Relaxed structures from a DFT study of SiF4 adsorbed on Ru(0001), with a full layer of H in fcc hollows

They can include metastable forms and reference structures, such as a clean host or a free molecule. Learned potentials proposed many of the starting structures, and made any amorphous part.

A slab (F4H16Ru64Si), relaxed in r2SCAN+rVV10 with the first 32 atoms held:
85
Lattice="10.788 0 0 -5.394 9.3427 0 0 0 24" pbc="T T F"
Ru 0 1.557 5
Ru 2.697 1.557 5
Ru 5.394 1.557 5
Ru 8.091 1.557 5
Ru -1.349 3.893 5
Ru 1.349 3.893 5
Ru 4.045 3.893 5
Ru 6.743 3.893 5
Ru -2.697 6.229 5
Ru 0 6.229 5
Ru 2.697 6.229 5
Ru 5.394 6.229 5
Ru -4.045 8.564 5
Ru -1.349 8.564 5
Ru 1.349 8.564 5
Ru 4.045 8.564 5
Ru 1.349 0.779 7.126
Ru 4.045 0.779 7.126
Ru 6.743 0.779 7.126
Ru 9.44 0.779 7.126
Ru 0 3.114 7.126
Ru 2.697 3.114 7.126
Ru 5.394 3.114 7.126
Ru 8.091 3.114 7.126
Ru -1.349 5.45 7.126
Ru 1.349 5.45 7.126
Ru 4.045 5.45 7.126
Ru 6.743 5.45 7.126
Ru -2.697 7.786 7.126
Ru 0 7.786 7.126
Ru 2.697 7.786 7.126
Ru 5.394 7.786 7.126
Ru 0.005 1.555 9.232
Ru 2.702 1.555 9.233
Ru 5.399 1.554 9.232
Ru 8.096 1.555 9.232
Ru -1.344 3.89 9.232
Ru 1.354 3.89 9.233
Ru 4.051 3.89 9.232
Ru 6.748 3.89 9.232
Ru -2.692 6.226 9.232
Ru 0.005 6.226 9.233
Ru 2.702 6.226 9.233
Ru 5.399 6.226 9.232
Ru -4.04 8.562 9.233
Ru -1.343 8.562 9.232
Ru 1.354 8.562 9.232
Ru 4.05 8.561 9.232
Ru 1.356 0.775 11.336
Ru 4.054 0.775 11.337
Ru 6.75 0.774 11.337
Ru 9.446 0.775 11.337
Ru 0.008 3.11 11.337
Ru 2.705 3.11 11.337
Ru 5.401 3.11 11.337
Ru 8.099 3.11 11.337
Ru -1.341 5.446 11.337
Ru 1.356 5.446 11.338
Ru 4.053 5.446 11.337
Ru 6.75 5.444 11.337
Ru -2.689 7.781 11.336
Ru 0.008 7.781 11.337
Ru 2.705 7.781 11.337
Ru 5.401 7.781 11.336
H -1.338 2.329 12.374
H 1.359 2.335 12.371
H 4.055 2.329 12.374
H 6.753 2.33 12.372
H -2.687 4.667 12.374
H 0.01 4.666 12.373
H 2.708 4.666 12.373
H 5.405 4.667 12.374
H -4.035 6.995 12.366
H -1.334 6.999 12.371
H 1.359 7.002 12.373
H 4.051 6.999 12.371
H -5.39 9.34 12.367
H -2.681 9.34 12.367
H 0.009 9.337 12.374
H 2.709 9.337 12.374
F 1.343 0.67 14.905
F -2.754 7.813 14.902
F 5.48 7.79 14.903
Si -4.037 8.538 15.415
F -4.037 8.536 16.975

A slab (F4H16Ru64Si), relaxed in r2SCAN+rVV10 with the first 32 atoms held:
85
Lattice="10.788 0 0 -5.394 9.3427 0 0 0 24" pbc="T T F"
Ru 0 1.557 5
Ru 2.697 1.557 5
Ru 5.394 1.557 5
Ru 8.091 1.557 5
Ru -1.349 3.893 5
Ru 1.349 3.893 5
Ru 4.045 3.893 5
Ru 6.743 3.893 5
Ru -2.697 6.229 5
Ru 0 6.229 5
Ru 2.697 6.229 5
Ru 5.394 6.229 5
Ru -4.045 8.564 5
Ru -1.349 8.564 5
Ru 1.349 8.564 5
Ru 4.045 8.564 5
Ru 1.349 0.779 7.126
Ru 4.045 0.779 7.126
Ru 6.743 0.779 7.126
Ru 9.44 0.779 7.126
Ru 0 3.114 7.126
Ru 2.697 3.114 7.126
Ru 5.394 3.114 7.126
Ru 8.091 3.114 7.126
Ru -1.349 5.45 7.126
Ru 1.349 5.45 7.126
Ru 4.045 5.45 7.126
Ru 6.743 5.45 7.126
Ru -2.697 7.786 7.126
Ru 0 7.786 7.126
Ru 2.697 7.786 7.126
Ru 5.394 7.786 7.126
Ru 0.005 1.555 9.231
Ru 2.703 1.555 9.231
Ru 5.399 1.554 9.233
Ru 8.096 1.555 9.233
Ru -1.343 3.89 9.233
Ru 1.353 3.89 9.232
Ru 4.051 3.891 9.233
Ru 6.747 3.89 9.231
Ru -2.692 6.225 9.232
Ru 0.005 6.226 9.233
Ru 2.702 6.226 9.233
Ru 5.399 6.226 9.233
Ru -4.04 8.561 9.231
Ru -1.343 8.562 9.232
Ru 1.354 8.562 9.233
Ru 4.051 8.562 9.232
Ru 1.356 0.774 11.335
Ru 4.054 0.775 11.336
Ru 6.75 0.774 11.338
Ru 9.446 0.775 11.336
Ru 0.008 3.111 11.336
Ru 2.705 3.11 11.336
Ru 5.401 3.11 11.338
Ru 8.099 3.11 11.338
Ru -1.341 5.446 11.338
Ru 1.356 5.445 11.337
Ru 4.053 5.446 11.338
Ru 6.75 5.446 11.337
Ru -2.689 7.78 11.337
Ru 0.007 7.782 11.338
Ru 2.705 7.782 11.338
Ru 5.401 7.78 11.335
H 0.015 0.001 12.365
H -1.341 2.331 12.371
H 1.361 2.323 12.368
H 4.057 2.332 12.373
H 6.753 2.33 12.374
H -2.687 4.665 12.373
H 0.01 4.665 12.374
H 2.707 4.665 12.374
H 5.405 4.666 12.374
H -4.033 6.998 12.371
H -1.339 7.002 12.374
H 1.359 7.001 12.373
H 4.056 7.001 12.375
H -2.695 9.336 12.367
H 0.01 9.337 12.374
H 2.709 9.337 12.375
F 2.602 1.247 14.944
F 0.065 1.54 14.927
F -4.315 8.538 14.932
Si 1.245 0.66 15.446
F 1.234 0.658 17.005

A slab (F4H16Ru64Si), relaxed in r2SCAN+rVV10 with the first 32 atoms held:
85
Lattice="10.788 0 0 -5.394 9.3427 0 0 0 24" pbc="T T F"
Ru 0 1.557 5
Ru 2.697 1.557 5
Ru 5.394 1.557 5
Ru 8.091 1.557 5
Ru -1.349 3.893 5
Ru 1.349 3.893 5
Ru 4.045 3.893 5
Ru 6.743 3.893 5
Ru -2.697 6.229 5
Ru 0 6.229 5
Ru 2.697 6.229 5
Ru 5.394 6.229 5
Ru -4.045 8.564 5
Ru -1.349 8.564 5
Ru 1.349 8.564 5
Ru 4.045 8.564 5
Ru 1.349 0.779 7.126
Ru 4.045 0.779 7.126
Ru 6.743 0.779 7.126
Ru 9.44 0.779 7.126
Ru 0 3.114 7.126
Ru 2.697 3.114 7.126
Ru 5.394 3.114 7.126
Ru 8.091 3.114 7.126
Ru -1.349 5.45 7.126
Ru 1.349 5.45 7.126
Ru 4.045 5.45 7.126
Ru 6.743 5.45 7.126
Ru -2.697 7.786 7.126
Ru 0 7.786 7.126
Ru 2.697 7.786 7.126
Ru 5.394 7.786 7.126
Ru 0.005 1.555 9.232
Ru 2.702 1.555 9.232
Ru 5.4 1.555 9.232
Ru 8.096 1.555 9.232
Ru -1.343 3.89 9.233
Ru 1.354 3.891 9.233
Ru 4.05 3.89 9.233
Ru 6.748 3.891 9.233
Ru -2.692 6.226 9.232
Ru 0.005 6.226 9.232
Ru 2.702 6.226 9.233
Ru 5.399 6.226 9.232
Ru -4.04 8.562 9.232
Ru -1.343 8.562 9.231
Ru 1.354 8.562 9.233
Ru 4.05 8.562 9.231
Ru 1.356 0.777 11.336
Ru 4.054 0.776 11.335
Ru 6.75 0.775 11.338
Ru 9.446 0.776 11.335
Ru 0.008 3.11 11.338
Ru 2.705 3.11 11.338
Ru 5.402 3.111 11.338
Ru 8.098 3.111 11.338
Ru -1.341 5.447 11.338
Ru 1.356 5.446 11.337
Ru 4.054 5.447 11.338
Ru 6.75 5.444 11.335
Ru -2.688 7.782 11.336
Ru 0.007 7.782 11.338
Ru 2.706 7.782 11.338
Ru 5.401 7.782 11.336
H -1.338 2.331 12.373
H 1.359 2.328 12.375
H 4.056 2.33 12.373
H 6.753 2.33 12.374
H -2.685 4.666 12.374
H 0.01 4.666 12.373
H 2.708 4.666 12.373
H 5.403 4.665 12.374
H -4.035 7.01 12.363
H -1.341 7.003 12.376
H 1.359 7.003 12.373
H 4.06 7.003 12.376
H -5.382 9.339 12.363
H -2.686 9.341 12.363
H 0.01 9.337 12.374
H 2.708 9.337 12.374
F -2.916 8.696 14.99
F 5.319 8.707 15
F 6.585 6.491 15.055
Si -4.194 7.979 15.527
F -4.188 8.022 17.086

A slab (F4H16Ru64Si), relaxed in rev-vdW-DF2 with the first 32 atoms held:
85
Lattice="10.8452 0 0 -5.4226 9.3922 0 0 0 24.1272" pbc="T T F"
Ru 0 1.565 5.027
Ru 2.711 1.565 5.027
Ru 5.423 1.565 5.027
Ru 8.134 1.565 5.027
Ru -1.356 3.914 5.027
Ru 1.356 3.914 5.027
Ru 4.066 3.914 5.027
Ru 6.779 3.914 5.027
Ru -2.711 6.262 5.027
Ru 0 6.262 5.027
Ru 2.711 6.262 5.027
Ru 5.423 6.262 5.027
Ru -4.066 8.609 5.027
Ru -1.356 8.609 5.027
Ru 1.356 8.609 5.027
Ru 4.066 8.609 5.027
Ru 1.356 0.783 7.164
Ru 4.066 0.783 7.164
Ru 6.779 0.783 7.164
Ru 9.49 0.783 7.164
Ru 0 3.131 7.164
Ru 2.711 3.131 7.164
Ru 5.423 3.131 7.164
Ru 8.134 3.131 7.164
Ru -1.356 5.479 7.164
Ru 1.356 5.479 7.164
Ru 4.066 5.479 7.164
Ru 6.779 5.479 7.164
Ru -2.711 7.827 7.164
Ru 0 7.827 7.164
Ru 2.711 7.827 7.164
Ru 5.423 7.827 7.164
Ru 0.005 1.563 9.281
Ru 2.716 1.563 9.281
Ru 5.428 1.563 9.281
Ru 8.139 1.563 9.281
Ru -1.351 3.911 9.28
Ru 1.361 3.911 9.281
Ru 4.072 3.911 9.28
Ru 6.783 3.91 9.281
Ru -2.706 6.259 9.281
Ru 0.005 6.259 9.281
Ru 2.716 6.259 9.281
Ru 5.428 6.258 9.28
Ru -4.062 8.607 9.281
Ru -1.35 8.607 9.281
Ru 1.361 8.607 9.28
Ru 4.072 8.607 9.28
Ru 1.363 0.779 11.394
Ru 4.075 0.779 11.396
Ru 6.785 0.779 11.396
Ru 9.495 0.779 11.395
Ru 0.007 3.127 11.396
Ru 2.718 3.127 11.396
Ru 5.429 3.127 11.396
Ru 8.141 3.127 11.396
Ru -1.349 5.475 11.396
Ru 1.362 5.475 11.396
Ru 4.074 5.475 11.396
Ru 6.785 5.474 11.395
Ru -2.704 7.823 11.394
Ru 0.007 7.823 11.396
Ru 2.718 7.823 11.396
Ru 5.429 7.823 11.394
H -1.346 2.342 12.441
H 1.365 2.345 12.44
H 4.076 2.342 12.441
H 6.787 2.343 12.44
H -2.703 4.692 12.441
H 0.009 4.691 12.441
H 2.721 4.691 12.441
H 5.432 4.692 12.441
H -4.058 7.035 12.436
H -1.345 7.038 12.44
H 1.365 7.039 12.441
H 4.074 7.038 12.44
H -5.416 9.389 12.435
H -2.699 9.389 12.436
H 0.008 9.387 12.441
H 2.722 9.387 12.441
F 1.307 0.744 15.12
F -2.823 7.91 15.125
F 5.448 7.904 15.122
Si -4.113 8.651 15.642
F -4.115 8.653 17.215

A slab (F4H16Ru64Si), relaxed in vdW-DF2 with the first 32 atoms held:
85
Lattice="11.1785 0 0 -5.5893 9.6809 0 0 0 24.8688" pbc="T T F"
Ru 0 1.613 5.181
Ru 2.795 1.613 5.181
Ru 5.589 1.613 5.181
Ru 8.384 1.613 5.181
Ru -1.398 4.034 5.181
Ru 1.398 4.034 5.181
Ru 4.191 4.034 5.181
Ru 6.987 4.034 5.181
Ru -2.795 6.455 5.181
Ru 0 6.455 5.181
Ru 2.795 6.455 5.181
Ru 5.589 6.455 5.181
Ru -4.191 8.874 5.181
Ru -1.398 8.874 5.181
Ru 1.398 8.874 5.181
Ru 4.191 8.874 5.181
Ru 1.398 0.807 7.384
Ru 4.191 0.807 7.384
Ru 6.987 0.807 7.384
Ru 9.782 0.807 7.384
Ru 0 3.227 7.384
Ru 2.795 3.227 7.384
Ru 5.589 3.227 7.384
Ru 8.384 3.227 7.384
Ru -1.398 5.647 7.384
Ru 1.398 5.647 7.384
Ru 4.191 5.647 7.384
Ru 6.987 5.647 7.384
Ru -2.795 8.068 7.384
Ru 0 8.068 7.384
Ru 2.795 8.068 7.384
Ru 5.589 8.068 7.384
Ru 0.006 1.611 9.566
Ru 2.8 1.611 9.566
Ru 5.595 1.611 9.566
Ru 8.389 1.611 9.566
Ru -1.392 4.031 9.566
Ru 1.403 4.031 9.566
Ru 4.198 4.031 9.566
Ru 6.992 4.03 9.566
Ru -2.789 6.451 9.566
Ru 0.006 6.451 9.566
Ru 2.8 6.451 9.566
Ru 5.595 6.45 9.565
Ru -4.186 8.871 9.566
Ru -1.391 8.871 9.566
Ru 1.403 8.871 9.566
Ru 4.197 8.871 9.566
Ru 1.404 0.804 11.745
Ru 4.199 0.804 11.747
Ru 6.993 0.803 11.747
Ru 9.787 0.804 11.747
Ru 0.007 3.223 11.747
Ru 2.801 3.223 11.747
Ru 5.596 3.224 11.747
Ru 8.391 3.224 11.747
Ru -1.391 5.644 11.747
Ru 1.404 5.644 11.747
Ru 4.199 5.644 11.747
Ru 6.993 5.643 11.746
Ru -2.787 8.063 11.744
Ru 0.006 8.064 11.747
Ru 2.801 8.064 11.747
Ru 5.595 8.063 11.744
H -1.391 2.416 12.77
H 1.404 2.42 12.768
H 4.198 2.416 12.77
H 6.993 2.417 12.768
H -2.789 4.838 12.77
H 0.006 4.837 12.769
H 2.801 4.837 12.769
H 5.596 4.838 12.77
H -4.186 7.255 12.763
H -1.389 7.256 12.768
H 1.404 7.258 12.769
H 4.196 7.256 12.768
H -5.585 9.678 12.764
H -2.786 9.679 12.764
H 0.005 9.677 12.77
H 2.802 9.678 12.77
F 1.412 0.662 15.486
F -2.892 8.092 15.486
F 5.694 8.104 15.486
Si -4.185 8.846 16.011
F -4.185 8.846 17.595
